Relaxed structures from a DFT study of Al substituting for Sc at the metastable form of the coincidence interface of Al3Sc(111) with N-terminated wurtzite AlN(000-1)

They can include metastable forms and reference structures, such as a clean host or a free molecule. Learned potentials proposed many of the starting structures, and made any amorphous part.

A periodic cell (Al134N52Sc26), relaxed in r2SCAN with the first 42 atoms held:
212
Lattice="11.5584 0 0 -5.7792 10.0099 0 0.3894 -1.8111 26.6901" pbc="T T T"
Al 9.42 2.101 21.526
N 1.853 -0.724 21.648
N 4.977 0.054 21.647
N 8.051 0.807 21.589
N -0.331 1.564 21.59
N 5.889 3.166 21.634
N -2.583 3.933 21.593
N 0.543 4.616 21.643
N 3.635 5.432 21.63
N -1.694 6.969 21.648
N 4.478 8.525 21.636
N 2.796 2.352 21.708
N 6.724 6.248 21.71
N 1.389 7.705 21.703
Al 0.049 -0.235 22.244
Al 3.196 0.533 22.243
Al 6.301 1.373 22.24
Al -1.216 5.163 22.246
Al 1.875 5.885 22.248
Al 4.902 6.737 22.244
Al -3.457 7.501 22.243
Al -0.384 8.271 22.239
Al 8.496 -0.977 22.255
Al 0.986 2.839 22.268
Al 4.128 3.683 22.251
Al 7.207 4.435 22.262
Al 2.168 -0.406 24.785
Al 5.074 -0.422 24.788
Al 5.026 4.549 24.825
Al 2.16 4.64 24.823
Al -2.169 7.077 24.792
Al 3.672 7.075 24.819
Al 8.001 -0.41 24.886
Al 10.89 -0.394 24.856
Al 6.504 2.029 24.861
Al 0.692 2.117 24.888
Sc 3.564 2.085 24.885
Al 7.94 4.536 24.891
Al -0.761 4.61 24.861
Sc 6.538 7.043 24.883
Sc 0.753 7.132 24.888
Sc 9.395 2.08 24.975
Al 3.24 2.221 0.535
Al 4.676 4.713 0.52
Al 1.779 4.751 0.54
Al 0.332 7.238 0.519
Al 6.11 7.207 0.536
Al -3.984 9.742 0.53
Al -1.111 9.732 0.532
Al 1.815 9.73 0.536
Al 4.694 9.739 0.517
Sc 6.131 2.192 0.569
Al 9.034 2.216 0.573
Sc 0.371 2.251 0.572
Al 7.551 4.712 0.573
Al -1.106 4.75 0.576
Sc -2.577 7.24 0.576
Sc 3.235 7.23 0.572
Sc 9.028 0.547 2.916
Al 0.355 0.564 2.911
Sc 3.239 0.555 2.906
Al 6.132 0.55 2.912
Al -1.094 3.068 2.933
Al 1.801 3.07 2.914
Al 4.681 3.055 2.916
Al 7.578 3.056 2.931
Al -2.547 5.567 2.94
Sc 0.349 5.576 2.918
Al 3.237 5.562 2.923
Sc 6.119 5.558 2.917
Al -3.987 8.06 2.912
Al -1.104 8.066 2.917
Al 1.798 8.064 2.917
Al 4.683 8.056 2.912
Sc 6.132 8.891 5.245
Al 1.797 1.388 5.264
Al 4.691 1.383 5.27
Al 7.589 1.378 5.282
Al 10.466 1.384 5.285
Al 0.354 3.917 5.283
Sc 3.247 3.893 5.303
Al 6.135 3.914 5.286
Sc 9.019 3.895 5.326
Al -1.099 6.402 5.308
Al 1.793 6.399 5.299
Al 4.695 6.393 5.297
Al 7.572 6.399 5.308
Al -2.543 8.881 5.28
Sc 0.353 8.89 5.267
Al 3.248 8.891 5.287
Al 4.648 -0.271 7.646
Al 1.82 -0.235 7.607
Al 10.46 -0.239 7.64
Sc 6.152 2.246 7.559
Sc 0.384 2.289 7.583
Sc 3.248 7.208 7.649
Al 7.623 -0.263 7.669
Al 3.277 2.165 7.691
Al 9.044 2.168 7.748
Al -1.089 4.736 7.71
Al 1.818 4.731 7.694
Al 4.713 4.72 7.702
Al 7.574 4.737 7.725
Sc -2.561 7.22 7.713
Al 0.339 7.252 7.683
Al 6.131 7.28 7.684
Al 6.106 0.411 9.797
Al 0.414 0.685 9.82
Al 4.747 2.79 10.01
Al -1.092 3.024 10.013
Al 2.003 3.007 10.011
Al 7.679 2.991 10.041
Al 3.275 5.581 10.05
Al 1.727 8.104 10.013
Al 4.592 8.258 9.978
Al -4.022 8.393 10.038
Sc 0.373 5.522 10.119
Al -1.243 8.131 10.107
Al -2.534 5.557 10.156
Sc 6.143 5.653 10.159
Al 8.949 0.581 10.474
Sc 3.23 0.497 11.958
Sc 11.481 -0.408 12.28
Sc 6.429 1.49 12.297
Al 0.691 2.724 12.333
Sc 3.681 3.888 12.281
Al -3.658 7.233 12.318
Al 7.49 4.409 12.42
Al -1.249 4.908 12.422
Al 1.856 6.268 12.43
Al 4.671 6.757 12.426
Al -0.019 8.46 12.389
Al 9.38 2.28 12.502
Al 2.756 8.92 12.54
N 3.185 0.545 14.152
N -3.49 7.442 14.232
N 0.944 2.867 14.289
N 4.048 3.654 14.336
N 7.196 4.409 14.347
N -1.245 5.172 14.34
N -0.37 8.244 14.291
N 0.063 -0.229 14.373
N 6.316 1.365 14.386
N 9.412 2.092 14.428
N 1.836 5.964 14.359
N 4.939 6.718 14.371
N 8.508 -0.962 14.472
Al 1.872 -0.737 14.777
Al 4.953 0.055 14.783
Al 2.733 2.319 14.797
Al 6.717 6.198 14.843
Al -1.699 6.97 14.812
Al 8.076 0.831 14.936
Al -0.37 1.569 14.883
Al 5.829 3.158 14.867
Al -2.587 3.897 14.897
Al 0.529 4.665 14.851
Al 3.609 5.449 14.895
Al 1.388 7.75 14.904
Al 4.51 8.506 14.91
N 1.877 -0.74 16.705
N 4.949 0.043 16.714
N 2.743 2.33 16.713
N 6.741 6.217 16.747
N -1.71 6.979 16.728
N 8.079 0.831 16.849
N -0.365 1.585 16.809
N 5.845 3.149 16.767
N -2.589 3.898 16.818
N 0.528 4.654 16.758
N 3.619 5.436 16.79
N 1.384 7.737 16.79
N 4.519 8.505 16.802
Al 8.511 -1.001 17.302
Al 0.097 -0.237 17.271
Al 3.186 0.548 17.281
Al 6.266 1.341 17.271
Al 9.419 2.104 17.35
Al 0.991 2.866 17.289
Al 4.061 3.63 17.288
Al 7.173 4.431 17.297
Al -1.24 5.196 17.285
Al 1.842 5.946 17.316
Al 4.966 6.712 17.313
Al -3.479 7.485 17.289
Al -0.388 8.267 17.293
N 8.498 -1.016 19.202
N 0.096 -0.244 19.177
N 3.183 0.556 19.193
N 6.261 1.339 19.177
N 1.014 2.864 19.189
N 4.076 3.633 19.195
N 7.172 4.449 19.196
N -1.23 5.205 19.184
N 1.848 5.94 19.213
N 4.964 6.717 19.212
N -3.478 7.485 19.199
N -0.376 8.267 19.202
N 9.42 2.103 19.341
Al 1.864 -0.736 19.747
Al 4.953 0.048 19.746
Al 7.995 0.749 19.677
Al -0.257 1.547 19.684
Al 5.855 3.145 19.74
Al -2.609 4.005 19.686
Al 3.631 5.429 19.739
Al -1.697 6.987 19.748
Al 4.506 8.51 19.74
Al 2.779 2.352 19.776
Al 0.537 4.648 19.751
Al 6.728 6.235 19.779
Al 1.39 7.717 19.771

A periodic cell (Al134N52Sc26), relaxed in r2SCAN with the first 42 atoms held:
212
Lattice="11.5584 0 0 -5.7792 10.0099 0 0.3894 -1.8111 26.6901" pbc="T T T"
Al 9.42 2.101 21.526
N 1.853 -0.724 21.648
N 4.977 0.054 21.647
N 8.051 0.807 21.589
N -0.331 1.564 21.59
N 5.889 3.166 21.634
N -2.583 3.933 21.593
N 0.543 4.616 21.643
N 3.635 5.432 21.63
N -1.694 6.969 21.648
N 4.478 8.525 21.636
N 2.796 2.352 21.708
N 6.724 6.248 21.71
N 1.389 7.705 21.703
Al 0.049 -0.235 22.244
Al 3.196 0.533 22.243
Al 6.301 1.373 22.24
Al -1.216 5.163 22.246
Al 1.875 5.885 22.248
Al 4.902 6.737 22.244
Al -3.457 7.501 22.243
Al -0.384 8.271 22.239
Al 8.496 -0.977 22.255
Al 0.986 2.839 22.268
Al 4.128 3.683 22.251
Al 7.207 4.435 22.262
Al 2.168 -0.406 24.785
Al 5.074 -0.422 24.788
Al 5.026 4.549 24.825
Al 2.16 4.64 24.823
Al -2.169 7.077 24.792
Al 3.672 7.075 24.819
Al 8.001 -0.41 24.886
Al 10.89 -0.394 24.856
Al 6.504 2.029 24.861
Al 0.692 2.117 24.888
Sc 3.564 2.085 24.885
Al 7.94 4.536 24.891
Al -0.761 4.61 24.861
Sc 6.538 7.043 24.883
Sc 0.753 7.132 24.888
Sc 9.395 2.08 24.975
Al 3.232 2.214 0.538
Al 1.77 4.745 0.544
Al 4.669 4.708 0.522
Al 0.324 7.233 0.523
Al 6.102 7.205 0.54
Al -3.995 9.736 0.538
Al -1.12 9.728 0.536
Al 1.807 9.726 0.538
Al 4.687 9.733 0.519
Sc 0.363 2.244 0.574
Sc 6.123 2.187 0.576
Al 9.026 2.211 0.572
Al -1.112 4.746 0.578
Al 7.541 4.708 0.574
Sc -2.586 7.236 0.579
Sc 3.228 7.227 0.576
Sc 3.226 0.548 2.917
Al 6.116 0.544 2.921
Sc 9.011 0.539 2.914
Al 0.341 0.551 2.921
Al 4.669 3.043 2.923
Al 7.559 3.045 2.936
Al -1.105 3.056 2.934
Al 1.786 3.06 2.918
Sc 6.101 5.546 2.922
Al -2.561 5.559 2.941
Sc 0.337 5.565 2.925
Al 3.221 5.555 2.927
Al 4.671 8.049 2.924
Al -4.008 8.055 2.921
Al -1.117 8.057 2.922
Al 1.783 8.054 2.924
Al 1.78 1.381 5.279
Al 4.68 1.377 5.297
Al 7.558 1.371 5.291
Al 10.441 1.375 5.28
Al 0.338 3.899 5.298
Sc 3.224 3.878 5.289
Al 6.107 3.887 5.306
Sc 8.999 3.886 5.309
Al -1.112 6.382 5.315
Al 1.777 6.383 5.316
Al 4.668 6.372 5.307
Al 7.544 6.381 5.304
Al -2.561 8.875 5.288
Sc 0.33 8.877 5.269
Al 3.22 8.88 5.288
Sc 6.108 8.881 5.288
Al 7.529 -0.316 7.645
Sc 0.333 2.23 7.596
Al 4.614 -0.302 7.666
Al 10.45 -0.263 7.656
Al 1.809 -0.243 7.659
Al 3.241 2.17 7.698
Sc 6.164 2.207 7.658
Al 9.029 2.24 7.675
Al -1.079 4.747 7.728
Al 1.75 4.744 7.734
Al 4.663 4.692 7.691
Al 7.552 4.735 7.704
Sc -2.602 7.209 7.673
Al 0.311 7.176 7.717
Sc 3.246 7.235 7.673
Al 6.113 7.241 7.706
Al 5.961 0.284 9.89
Al 0.435 0.669 9.902
Sc 8.942 0.564 10.028
Al 4.684 2.764 10.024
Al 1.93 3.049 10.012
Al -1.029 3.13 10.042
Al 3.178 5.543 10.035
Al 4.633 8.145 10.048
Al -4.053 8.328 10.031
Al 7.703 3.108 10.083
Al -2.502 5.541 10.074
Sc 6.102 5.583 10.142
Al -1.236 8.004 10.071
Al 1.631 7.958 10.059
Al 0.369 5.478 10.377
Sc 3.227 0.502 11.969
Sc 0.024 -0.567 12.296
Sc 6.394 1.587 12.266
Sc 3.674 3.862 12.307
Al -3.307 7.26 12.303
Al 9.395 2.233 12.412
Al 0.716 2.624 12.352
Al 7.501 4.502 12.419
Al -1.257 4.941 12.446
Al 1.835 6.26 12.45
Al 4.641 6.648 12.407
Al -0.075 8.542 12.4
Al 2.764 8.975 12.434
N 3.193 0.555 14.163
N -3.454 7.462 14.236
N 0.951 2.852 14.295
N 7.21 4.427 14.34
N 4.954 6.724 14.344
N -0.354 8.269 14.305
N 8.519 -0.959 14.397
N 0.078 -0.244 14.375
N 6.325 1.389 14.365
N 9.423 2.092 14.371
N 4.056 3.655 14.351
N -1.227 5.173 14.361
N 1.839 5.97 14.369
Al 1.895 -0.731 14.796
Al 4.968 0.078 14.783
Al 2.74 2.318 14.809
Al 6.741 6.221 14.826
Al -1.67 6.979 14.83
Al 8.086 0.835 14.896
Al -0.371 1.555 14.871
Al 5.844 3.174 14.871
Al -2.574 3.888 14.88
Al 0.541 4.656 14.855
Al 3.62 5.454 14.891
Al 1.403 7.767 14.889
Al 4.506 8.506 14.896
N 1.886 -0.733 16.716
N 4.96 0.056 16.716
N 2.75 2.334 16.722
N 6.751 6.228 16.736
N -1.695 6.984 16.739
N 8.089 0.83 16.82
N -0.365 1.584 16.799
N 5.857 3.156 16.767
N -2.582 3.893 16.806
N 0.541 4.653 16.76
N 3.631 5.443 16.785
N 1.399 7.749 16.779
N 4.518 8.507 16.788
Al 8.517 -0.994 17.304
Al 0.099 -0.235 17.265
Al 3.196 0.555 17.288
Al 6.28 1.347 17.266
Al 9.423 2.103 17.346
Al 0.995 2.865 17.288
Al 4.069 3.636 17.285
Al 7.184 4.439 17.29
Al -1.231 5.193 17.279
Al 1.851 5.953 17.308
Al 4.976 6.718 17.31
Al -3.468 7.49 17.291
Al -0.374 8.277 17.29
N 8.502 -1.011 19.201
N 0.098 -0.243 19.173
N 3.189 0.559 19.197
N 6.27 1.342 19.173
N 1.016 2.863 19.189
N 4.081 3.637 19.194
N 7.177 4.454 19.191
N -1.226 5.204 19.181
N 1.853 5.944 19.208
N 4.969 6.721 19.209
N -3.473 7.487 19.2
N -0.368 8.271 19.2
N 9.421 2.103 19.337
Al 1.868 -0.734 19.746
Al 4.96 0.051 19.745
Al 7.998 0.752 19.681
Al -0.255 1.547 19.684
Al 5.861 3.149 19.737
Al -2.605 4.007 19.686
Al 0.541 4.649 19.748
Al 3.634 5.432 19.737
Al -1.691 6.988 19.745
Al 4.51 8.512 19.741
Al 2.783 2.355 19.776
Al 6.732 6.237 19.779
Al 1.394 7.719 19.771

A periodic cell (Al134N52Sc26), relaxed in r2SCAN with the first 42 atoms held:
212
Lattice="11.5584 0 0 -5.7792 10.0099 0 0.3894 -1.8111 26.6901" pbc="T T T"
Al 9.42 2.101 21.526
N 1.853 -0.724 21.648
N 4.977 0.054 21.647
N 8.051 0.807 21.589
N -0.331 1.564 21.59
N 5.889 3.166 21.634
N -2.583 3.933 21.593
N 0.543 4.616 21.643
N 3.635 5.432 21.63
N -1.694 6.969 21.648
N 4.478 8.525 21.636
N 2.796 2.352 21.708
N 6.724 6.248 21.71
N 1.389 7.705 21.703
Al 0.049 -0.235 22.244
Al 3.196 0.533 22.243
Al 6.301 1.373 22.24
Al -1.216 5.163 22.246
Al 1.875 5.885 22.248
Al 4.902 6.737 22.244
Al -3.457 7.501 22.243
Al -0.384 8.271 22.239
Al 8.496 -0.977 22.255
Al 0.986 2.839 22.268
Al 4.128 3.683 22.251
Al 7.207 4.435 22.262
Al 2.168 -0.406 24.785
Al 5.074 -0.422 24.788
Al 5.026 4.549 24.825
Al 2.16 4.64 24.823
Al -2.169 7.077 24.792
Al 3.672 7.075 24.819
Al 8.001 -0.41 24.886
Al 10.89 -0.394 24.856
Al 6.504 2.029 24.861
Al 0.692 2.117 24.888
Sc 3.564 2.085 24.885
Al 7.94 4.536 24.891
Al -0.761 4.61 24.861
Sc 6.538 7.043 24.883
Sc 0.753 7.132 24.888
Sc 9.395 2.08 24.975
Al 3.235 2.236 0.544
Al 4.673 4.731 0.527
Al 1.773 4.769 0.545
Al 6.107 7.226 0.546
Al 0.328 7.255 0.53
Al -1.115 9.749 0.542
Al 1.811 9.747 0.545
Al -3.988 9.758 0.541
Al 4.691 9.755 0.526
Sc 6.129 2.208 0.581
Al 9.03 2.234 0.581
Sc 0.365 2.267 0.583
Al 7.547 4.731 0.581
Al -1.11 4.768 0.582
Sc -2.581 7.258 0.587
Sc 3.231 7.25 0.586
Al 0.348 0.592 2.933
Sc 3.231 0.589 2.923
Al 6.125 0.581 2.935
Sc 9.022 0.58 2.925
Al 1.79 3.099 2.925
Al 4.677 3.085 2.928
Al 7.569 3.086 2.949
Sc 0.344 5.605 2.933
Al 3.227 5.6 2.937
Sc 6.111 5.592 2.93
Al -3.995 8.095 2.935
Al -1.109 8.099 2.944
Al 1.791 8.096 2.946
Al 4.675 8.09 2.938
Al -1.099 3.097 2.951
Al -2.552 5.598 2.958
Al 1.782 1.44 5.3
Al 4.683 1.441 5.29
Al 7.583 1.42 5.304
Al 10.454 1.43 5.312
Sc 3.225 3.947 5.286
Sc 9.014 3.942 5.345
Al 0.346 3.956 5.316
Al 6.118 3.952 5.299
Al -1.092 6.445 5.335
Al 1.785 6.448 5.331
Al 4.671 6.446 5.321
Al 7.56 6.445 5.321
Al -2.547 8.938 5.309
Sc 0.345 8.942 5.331
Al 3.23 8.94 5.322
Sc 6.12 8.94 5.299
Al 3.254 2.248 7.649
Sc 6.171 2.28 7.625
Al 1.821 -0.172 7.673
Al 4.63 -0.184 7.706
Al 7.535 -0.231 7.712
Al 10.46 -0.198 7.682
Sc 0.336 2.327 7.68
Al 9.018 2.283 7.711
Al -1.102 4.792 7.738
Al 1.817 4.772 7.721
Al 4.69 4.781 7.665
Al 7.565 4.795 7.714
Sc -2.57 7.278 7.708
Al 0.322 7.293 7.743
Sc 3.222 7.295 7.743
Al 6.123 7.328 7.712
Al 0.469 0.722 9.941
Al 4.708 2.974 9.862
Al 5.974 0.516 10.037
Al 2.033 3.029 10.033
Al -1.248 8.294 10.014
Sc 8.934 0.616 10.092
Al 7.583 3.128 10.056
Al -2.555 5.591 10.095
Al 3.294 5.567 10.06
Sc 6.162 5.7 10.12
Al 4.68 8.212 10.068
Al -4.024 8.378 10.07
Al -1.115 3.112 10.166
Sc 0.36 5.553 10.159
Al 1.65 8.135 10.236
Sc 3.191 0.573 11.918
Sc 0.102 -0.546 12.325
Al 6.39 1.687 12.328
Al 0.775 2.664 12.341
Sc 3.86 3.833 12.296
Al -0.43 7.622 12.338
Al 9.286 2.21 12.448
Al 1.994 6.191 12.425
Al 4.737 6.66 12.443
Al -3.329 7.249 12.359
Al 3.008 8.924 12.422
Al 7.342 4.391 12.457
Al -1.406 4.945 12.455
N 3.202 0.516 14.126
N 6.32 1.309 14.249
N -0.362 8.18 14.198
N 0.94 2.839 14.284
N 1.848 5.939 14.347
N -3.493 7.435 14.291
N 0.086 -0.247 14.396
N 9.404 2.059 14.373
N 4.053 3.626 14.362
N 7.183 4.399 14.392
N -1.252 5.118 14.382
N 4.961 6.695 14.387
N 2.729 9.015 14.354
Al 4.97 0.003 14.719
Al 1.896 -0.753 14.809
Al 2.738 2.294 14.783
Al 5.835 3.111 14.837
Al 0.533 4.636 14.847
Al -1.71 6.925 14.836
Al 1.402 7.731 14.85
Al 8.071 0.787 14.864
Al -0.379 1.547 14.871
Al 8.958 3.854 14.893
Al 3.623 5.424 14.89
Al 6.727 6.188 14.871
Al 4.511 8.486 14.884
N 1.885 -0.75 16.724
N 4.966 0.015 16.664
N 2.743 2.305 16.704
N 5.85 3.101 16.745
N -1.698 6.961 16.738
N 1.39 7.728 16.747
N 8.074 0.802 16.792
N -0.374 1.572 16.797
N -2.591 3.866 16.816
N 0.539 4.635 16.753
N 3.625 5.418 16.786
N 6.744 6.202 16.769
N 4.508 8.493 16.781
Al 8.508 -1.015 17.292
Al 0.093 -0.249 17.259
Al 3.201 0.532 17.273
Al 6.273 1.309 17.266
Al 9.41 2.078 17.34
Al 0.993 2.846 17.283
Al 4.066 3.606 17.269
Al 7.169 4.403 17.285
Al -1.235 5.167 17.276
Al 1.848 5.934 17.301
Al 4.965 6.701 17.309
Al -3.473 7.47 17.296
Al -0.374 8.249 17.285
N 8.497 -1.023 19.192
N 0.095 -0.253 19.169
N 3.195 0.546 19.186
N 6.266 1.322 19.169
N 1.016 2.852 19.185
N 4.08 3.622 19.184
N 7.169 4.434 19.189
N -1.229 5.191 19.178
N 1.849 5.935 19.203
N 4.963 6.712 19.21
N -3.473 7.475 19.203
N -0.368 8.258 19.194
N 9.416 2.087 19.333
Al 1.867 -0.743 19.742
Al 4.958 0.037 19.748
Al 7.997 0.738 19.684
Al -0.258 1.537 19.681
Al 5.856 3.134 19.737
Al -2.611 3.994 19.68
Al 0.539 4.64 19.747
Al 3.632 5.421 19.733
Al -1.693 6.976 19.745
Al 4.508 8.503 19.738
Al 2.784 2.343 19.772
Al 6.728 6.225 19.773
Al 1.393 7.708 19.772

A periodic cell (Al133N52Sc27), relaxed in r2SCAN with the first 42 atoms held:
212
Lattice="11.5584 0 0 -5.7792 10.0099 0 0.3894 -1.8111 26.6901" pbc="T T T"
Al 9.42 2.101 21.526
N 1.853 -0.724 21.648
N 4.977 0.054 21.647
N 8.051 0.807 21.589
N -0.331 1.564 21.59
N 5.889 3.166 21.634
N -2.583 3.933 21.593
N 0.543 4.616 21.643
N 3.635 5.432 21.63
N -1.694 6.969 21.648
N 4.478 8.525 21.636
N 2.796 2.352 21.708
N 6.724 6.248 21.71
N 1.389 7.705 21.703
Al 0.049 -0.235 22.244
Al 3.196 0.533 22.243
Al 6.301 1.373 22.24
Al -1.216 5.163 22.246
Al 1.875 5.885 22.248
Al 4.902 6.737 22.244
Al -3.457 7.501 22.243
Al -0.384 8.271 22.239
Al 8.496 -0.977 22.255
Al 0.986 2.839 22.268
Al 4.128 3.683 22.251
Al 7.207 4.435 22.262
Al 2.168 -0.406 24.785
Al 5.074 -0.422 24.788
Al 5.026 4.549 24.825
Al 2.16 4.64 24.823
Al -2.169 7.077 24.792
Al 3.672 7.075 24.819
Al 8.001 -0.41 24.886
Al 10.89 -0.394 24.856
Al 6.504 2.029 24.861
Al 0.692 2.117 24.888
Sc 3.564 2.085 24.885
Al 7.94 4.536 24.891
Al -0.761 4.61 24.861
Sc 6.538 7.043 24.883
Sc 0.753 7.132 24.888
Sc 9.395 2.08 24.975
Al 3.236 2.227 0.54
Al 4.673 4.721 0.525
Al 1.775 4.758 0.544
Al 0.329 7.245 0.525
Al 6.107 7.216 0.543
Al -3.989 9.749 0.538
Al -1.115 9.74 0.538
Al 1.813 9.738 0.54
Al 4.692 9.746 0.521
Sc 6.129 2.199 0.577
Al 9.031 2.225 0.577
Sc 0.368 2.257 0.579
Al 7.547 4.721 0.578
Al -1.109 4.757 0.579
Sc -2.58 7.249 0.58
Sc 3.232 7.239 0.582
Al 0.35 0.577 2.925
Sc 3.234 0.571 2.917
Al 6.127 0.567 2.926
Sc 9.022 0.562 2.918
Al -1.098 3.079 2.941
Al 1.793 3.081 2.924
Al 4.676 3.07 2.927
Al 7.569 3.07 2.941
Al -2.552 5.58 2.945
Sc 0.346 5.587 2.924
Al 3.23 5.58 2.936
Sc 6.111 5.572 2.927
Al -3.998 8.078 2.921
Al -1.108 8.08 2.928
Al 1.794 8.077 2.935
Al 4.677 8.071 2.93
Al 1.788 1.414 5.291
Al 4.689 1.415 5.287
Al 7.579 1.402 5.296
Al 10.457 1.406 5.296
Al 0.351 3.931 5.301
Sc 3.232 3.917 5.302
Al 6.118 3.927 5.301
Sc 9.013 3.921 5.33
Al -1.09 6.417 5.313
Al 1.791 6.421 5.322
Al 4.674 6.418 5.323
Al 7.555 6.419 5.306
Al -2.55 8.909 5.285
Sc 0.347 8.91 5.295
Al 3.237 8.914 5.309
Sc 6.122 8.915 5.282
Al 1.817 -0.21 7.649
Al 4.63 -0.233 7.643
Sc 0.344 2.297 7.645
Sc 6.169 2.266 7.631
Al 7.545 -0.246 7.659
Al 10.47 -0.225 7.663
Al 3.26 2.205 7.687
Al 9.027 2.267 7.685
Al 4.69 4.746 7.696
Al -1.096 4.773 7.715
Al 1.807 4.76 7.708
Al 7.562 4.776 7.713
Sc -2.577 7.246 7.661
Al 0.323 7.274 7.702
Sc 3.223 7.278 7.74
Al 6.122 7.295 7.709
Al 5.952 0.425 9.863
Al 0.471 0.684 9.907
Sc 8.958 0.61 10.048
Al 4.697 2.877 9.991
Al 1.982 3.031 10.01
Al -1.24 8.218 9.96
Al -1.07 3.126 10.103
Al 7.69 3.143 10.051
Al -2.531 5.586 10.051
Sc 0.373 5.571 10.135
Al 3.274 5.564 10.055
Al 4.685 8.2 10.06
Al -4.02 8.341 10.056
Sc 6.144 5.628 10.151
Al 1.648 8.141 10.23
Sc 3.154 0.542 11.919
Sc 6.383 1.712 12.217
Sc 0.105 -0.542 12.322
Al 0.731 2.645 12.333
Sc 3.663 3.878 12.302
Al -0.444 7.711 12.342
Al 9.352 2.229 12.429
Al 7.492 4.49 12.449
Al 1.959 6.247 12.421
Al 4.709 6.681 12.438
Al -3.309 7.257 12.373
Al 2.994 8.97 12.423
Al -1.361 5.024 12.458
N 3.197 0.529 14.133
N -0.362 8.209 14.22
N 6.304 1.346 14.301
N 0.947 2.853 14.278
N 4.052 3.641 14.347
N 1.848 5.96 14.348
N -3.492 7.451 14.304
N 8.506 -0.972 14.36
N 0.085 -0.238 14.396
N 9.414 2.079 14.371
N 7.194 4.407 14.376
N -1.237 5.137 14.395
N 4.958 6.706 14.379
Al 4.965 0.028 14.742
Al 1.893 -0.742 14.814
Al 2.74 2.301 14.792
Al -1.704 6.942 14.843
Al 8.068 0.816 14.868
Al -0.375 1.558 14.871
Al 5.831 3.143 14.865
Al -2.587 3.869 14.895
Al 0.541 4.65 14.851
Al 3.622 5.441 14.894
Al 6.727 6.199 14.865
Al 1.401 7.753 14.857
Al 4.508 8.499 14.884
N 1.883 -0.739 16.729
N 4.959 0.025 16.683
N 2.746 2.317 16.709
N -1.698 6.972 16.745
N 8.079 0.816 16.799
N -0.371 1.582 16.798
N 5.848 3.126 16.762
N -2.589 3.877 16.819
N 0.544 4.644 16.758
N 3.625 5.428 16.787
N 6.743 6.211 16.767
N 1.391 7.74 16.754
N 4.508 8.502 16.781
Al 8.509 -1.003 17.294
Al 0.093 -0.24 17.261
Al 3.198 0.541 17.282
Al 6.273 1.322 17.261
Al 9.414 2.089 17.343
Al 0.995 2.856 17.287
Al 4.064 3.62 17.281
Al 7.174 4.418 17.293
Al -1.232 5.177 17.277
Al 1.848 5.945 17.305
Al 4.966 6.71 17.31
Al -3.474 7.479 17.296
Al -0.376 8.259 17.292
N 8.497 -1.017 19.194
N 0.094 -0.248 19.171
N 3.193 0.553 19.192
N 6.266 1.329 19.168
N 1.016 2.857 19.188
N 4.078 3.629 19.191
N 7.171 4.442 19.194
N -1.228 5.197 19.18
N 1.85 5.941 19.205
N 4.963 6.717 19.21
N -3.474 7.48 19.204
N -0.368 8.264 19.199
N 9.417 2.093 19.336
Al 1.866 -0.738 19.744
Al 4.958 0.043 19.748
Al 7.996 0.744 19.682
Al -0.258 1.542 19.682
Al 5.857 3.14 19.737
Al -2.609 3.999 19.682
Al 0.539 4.645 19.747
Al 3.632 5.427 19.736
Al -1.693 6.981 19.745
Al 4.507 8.508 19.739
Al 2.783 2.348 19.775
Al 6.728 6.231 19.776
Al 1.393 7.714 19.773
